Relaxed surfaces of ZnSn2Se5 (P-1)

Miller indices refer to the conventional cell with roughly a = 6.7 Å, b = 10.2 Å, c = 7.7 Å, alpha = 67.6°, beta = 73.1°, gamma = 109.1°. A slab's termination, or an adsorbate's site, needn't be the most stable one. Unless it was free, the lattice is the bulk crystal's, which may come from another functional.

A (001) slab (20 Se, 8 Sn and 4 Zn atoms), relaxed in r2SCAN+rVV10:
32
Lattice="6.684 0 0 3.3382 9.648 0 0 0 24.1134" pbc="T T F"
Se 1.169 2.02 7.259
Se 4.509 7.581 7.339
Se 7.66 9.635 7.274
Se 4.471 3.865 7.419
Se 7.757 5.786 7.432
Zn 3.333 9.632 7.664
Sn 3.329 1.902 8.902
Sn 6.698 3.768 8.942
Sn 6.681 7.766 8.945
Sn 3.297 5.795 8.958
Se 2.215 3.813 10.478
Se 5.555 5.783 10.517
Se 2.392 0.014 10.582
Se 5.461 2.054 10.581
Se 8.81 7.559 10.594
Zn 10.014 9.634 10.936
Zn 5.579 5.756 13.177
Se 6.794 3.688 13.532
Se 3.179 5.728 13.532
Se 6.783 7.831 13.519
Se 3.356 1.929 13.636
Se 3.354 9.607 13.596
Sn 5.557 1.974 15.172
Sn 2.242 3.84 15.212
Sn 8.912 7.624 15.168
Sn 5.612 9.595 15.155
Zn 5.577 5.758 16.45
Se 1.1 1.877 16.695
Se 7.836 9.604 16.681
Se 7.934 5.755 16.84
Se 4.401 7.809 16.774
Se 4.402 3.722 16.854
